Relaxed structures: Sr3MnN3

One point defect at a time was put into Sr3MnN3: N vacancy (site 2 of 2); Sr vacancy (site 2 of 2); N interstitial. The perfect cell has 28 atoms. Its lattice was held, and the atoms relaxed.

A neutral N vacancy (site 2 of 2) in Sr3MnN3 (Cmcm), 28-atom cell, spin-polarized, relaxed in r2SCAN:
27
Lattice="8.6967 0 0 -4.3484 5.3351 -5.4014 4.3484 5.3351 5.4014" pbc="T T T"
Sr 4.352 4.187 -4.061
Sr 1.799 6.593 -4.098
Sr -1.807 6.562 -4.046
N 2.764 1.426 -1.35
N 5.977 1.375 -1.35
Mn 4.378 2.159 -1.35
N 4.374 3.937 -1.35
Sr 1.84 3.966 -1.35
Sr 6.942 4.063 -1.35
Sr 4.49 6.493 -1.35
N 6.967 6.63 -1.35
Mn -0.135 7.512 -1.35
N 1.592 3.969 1.341
Sr 6.889 6.562 1.345
N 4.339 6.723 1.348
Mn 4.343 8.515 1.341
N 2.736 9.259 1.328
N 8.687 1.388 1.353
Mn 8.692 3.18 1.36
N 7.084 3.924 1.372
Sr 4.352 4.187 1.361
Sr 1.799 6.593 1.397
N 5.94 9.304 1.36
N 4.393 4.035 4.051
Sr 10.483 4.105 4.051
Sr 6.908 4.172 4.051
Sr 4.328 6.51 4.051

A neutral N vacancy (site 2 of 2) in Sr3MnN3 (Cmcm), 28-atom cell, spin-polarized, relaxed in PBEsol:
27
Lattice="8.5929 0 0 -4.2965 5.2781 -5.3507 4.2965 5.2781 5.3507" pbc="T T T"
Sr 4.301 4.129 -4.023
Sr -1.769 6.501 -4.009
Sr 1.772 6.519 -4.048
N 2.724 1.411 -1.338
N 5.91 1.37 -1.338
Mn 4.323 2.145 -1.338
Sr 1.798 3.935 -1.338
N 4.316 3.905 -1.338
Sr 6.861 4.016 -1.338
Sr 4.425 6.437 -1.338
N 6.905 6.596 -1.338
Mn -0.127 7.433 -1.338
N 8.587 1.374 1.346
Mn 8.59 3.142 1.346
N 1.575 3.916 1.33
Sr 4.301 4.129 1.347
Sr 6.824 6.501 1.333
N 4.29 6.653 1.33
Mn 4.294 8.42 1.329
N 2.705 9.156 1.315
N 5.871 9.194 1.345
N 7.002 3.878 1.361
Sr 1.772 6.519 1.372
N 4.322 3.958 4.013
Sr 6.83 4.122 4.013
Sr 10.343 4.062 4.013
Sr 4.273 6.438 4.013

A neutral Sr vacancy (site 2 of 2) in Sr3MnN3 (Cmcm), 28-atom cell, spin-polarized, relaxed in PBEsol:
27
Lattice="8.5929 0 0 -4.2965 5.2781 -5.3507 4.2965 5.2781 5.3507" pbc="T T T"
Sr 4.256 4.09 -3.951
Sr -1.824 6.543 -4.031
N 4.244 6.599 -3.992
Sr 1.726 6.408 -3.939
N 6.02 1.415 -1.338
Mn 4.441 2.147 -1.338
N 4.546 3.885 -1.338
Sr 7.031 4.093 -1.338
Sr 4.205 6.347 -1.338
N 6.998 6.716 -1.338
N 1.497 6.866 -1.338
Mn -0.058 7.528 -1.338
N 5.78 9.088 1.2
Sr 4.256 4.09 1.276
Sr 1.726 6.408 1.263
N 4.244 6.599 1.317
Mn 4.238 8.382 1.26
N 2.705 9.18 1.314
Mn 8.534 3.104 1.415
N 7.001 3.901 1.362
Sr 6.769 6.543 1.355
N 1.484 3.81 1.475
N 4.259 4.021 4.013
Sr 6.793 4.029 4.013
Sr 10.316 4.104 4.013
Sr 4.383 6.577 4.013
N 7.26 6.551 4.013

A neutral N interstitial in Sr3MnN3 (Cmcm), 28-atom cell, spin-polarized, relaxed in r2SCAN:
29
Lattice="8.6967 0 0 -4.3484 5.3351 -5.4014 4.3484 5.3351 5.4014" pbc="T T T"
N 2.351 4.182 -4.051
Sr 4.618 4.231 -4.051
Sr -1.752 6.633 -4.051
N 2.721 1.432 -1.383
Sr 1.847 4.033 -1.37
N 1.575 6.648 -1.383
Mn 0.012 7.482 -1.37
N 0.062 9.272 -1.39
N 5.923 1.313 -1.318
Mn 4.36 2.147 -1.33
N 4.411 3.937 -1.311
Sr 6.93 4.161 -1.283
Sr 4.266 6.47 -1.349
N 7.07 6.767 -1.318
Sr 6.22 1.364 1.35
N 8.757 1.442 1.35
Mn 8.762 3.205 1.35
N 1.686 3.917 1.35
N 7.169 4.006 1.35
Sr 4.33 4.142 1.35
Sr 1.588 6.436 1.35
N 4.134 6.589 1.35
Sr 6.736 6.745 1.35
Mn 4.054 8.38 1.35
N 5.51 9.12 1.35
N 2.622 9.28 1.35
Sr 6.93 4.161 3.983
Sr 4.266 6.47 4.049
Sr 10.544 4.033 4.07

A neutral N interstitial in Sr3MnN3 (Cmcm), 28-atom cell, spin-polarized, relaxed in PBEsol:
29
Lattice="8.5929 0 0 -4.2965 5.2781 -5.3507 4.2965 5.2781 5.3507" pbc="T T T"
N 2.322 4.16 -4.013
Sr 4.566 4.175 -4.013
Sr -1.72 6.564 -4.013
N 2.691 1.415 -1.371
Sr 1.82 3.996 -1.363
N 1.558 6.584 -1.368
Mn 0.011 7.405 -1.354
N 0.06 9.169 -1.37
N 5.854 1.306 -1.307
Mn 4.308 2.127 -1.321
N 4.357 3.89 -1.305
Sr 6.859 4.107 -1.277
Sr 4.228 6.409 -1.335
N 6.988 6.693 -1.304
Sr 6.137 1.364 1.338
N 8.653 1.426 1.338
Mn 8.657 3.167 1.338
N 1.667 3.87 1.338
N 7.083 3.965 1.338
Sr 4.28 4.082 1.338
Sr 1.55 6.36 1.338
N 4.07 6.496 1.338
Sr 6.649 6.671 1.338
Mn 3.991 8.274 1.338
N 5.443 9.015 1.338
N 2.596 9.212 1.338
Sr 10.413 3.996 4.039
Sr 6.859 4.107 3.953
Sr 4.228 6.409 4.01
